Relaxed crystal structures

Al2Te4O11 (P21/c), relaxed in r2SCAN+D4:
{"group": "P2_1/c", "cell": {"a": 6.846, "b": 7.49, "c": 9.539, "beta": 100.31}, "sites": [["Al", "4e", 0.1816, 0.0022, 0.6138], ["Te", "4e", 0.178, 0.6431, 0.4145], ["Te", "4e", 0.3514, 0.138, 0.3208], ["O", "2a", 0, 0, 0], ["O", "4e", 0.0333, 0.6307, 0.2306], ["O", "4e", 0.0593, 0.6352, 0.9505], ["O", "4e", 0.2888, 0.1214, 0.7825], ["O", "4e", 0.332, 0.1462, 0.5136], ["O", "4e", 0.3721, 0.6812, 0.1514]]}

Al2Te4O11 (P1), relaxed in r2SCAN+D4:
{"group": "P1", "cell": {"a": 5.145, "b": 7.286, "c": 9.034, "alpha": 93.38, "beta": 103.15, "gamma": 56.92}, "sites": [["Al", "1a", 0, 0, 0], ["Al", "1a", 1.0141, 0.3442, 0.4986], ["Te", "1a", 1.1744, 0.3516, 1.1483], ["Te", "1a", 0.4394, -0.1353, 0.3465], ["Te", "1a", 0.4714, 0.4439, 0.6534], ["Te", "1a", 0.4225, 0.9654, 0.7559], ["O", "1a", 0.0399, 0.2385, 0.6973], ["O", "1a", 0.6185, 1.0504, 0.9227], ["O", "1a", 1.1922, 0.8324, 0.1719], ["O", "1a", 0.9127, 0.268, 0.0294], ["O", "1a", 0.2535, 0.8695, -0.1247], ["O", "1a", 0.9649, 0.4564, 0.3037], ["O", "1a", 0.5003, 0.0652, 0.2385], ["O", "1a", 1.0992, 0.0744, 0.4266], ["O", "1a", 0.5693, 0.5018, 0.4768], ["O", "1a", 1.0284, 0.5857, 0.5805], ["O", "1a", 0.4872, 0.1873, 0.5854]]}

La2O2Te (I4/mmm), relaxed in r2SCAN+D4:
{"group": "I4/mmm", "cell": {"a": 4.12, "c": 13.095}, "sites": [["La", "4e", 0, 0, 0.3413], ["O", "4d", 0, 0.5, 0.25], ["Te", "2a", 0, 0, 0]]}

Sc2TeO6 (P321), relaxed in r2SCAN+D4:
{"group": "P321", "cell": {"a": 8.74, "c": 4.795}, "sites": [["Sc", "3e", 0.3711, 0, 0], ["Sc", "3f", 0.7067, 0, 0.5], ["Te", "1a", 0, 0, 0], ["Te", "2d", "1/3", "2/3", 0.4979], ["O", "6g", 0.09, 0.2099, 0.2198], ["O", "6g", 0.1243, 0.5807, 0.2736], ["O", "6g", 0.2227, 0.456, 0.7218]]}

Li2TeO4 (P4122), relaxed in r2SCAN+D4:
{"group": "P4_122", "cell": {"a": 6.011, "c": 8.27}, "sites": [["Li", "4a", 0, 0.2068, 0], ["Li", "4c", 0.2461, 0.2461, 0.375], ["Te", "4b", 0.5, 0.2287, 0], ["O", "8d", 0.029, 0.2675, 0.745], ["O", "8d", 0.2744, 0.4804, 0.9847]]}
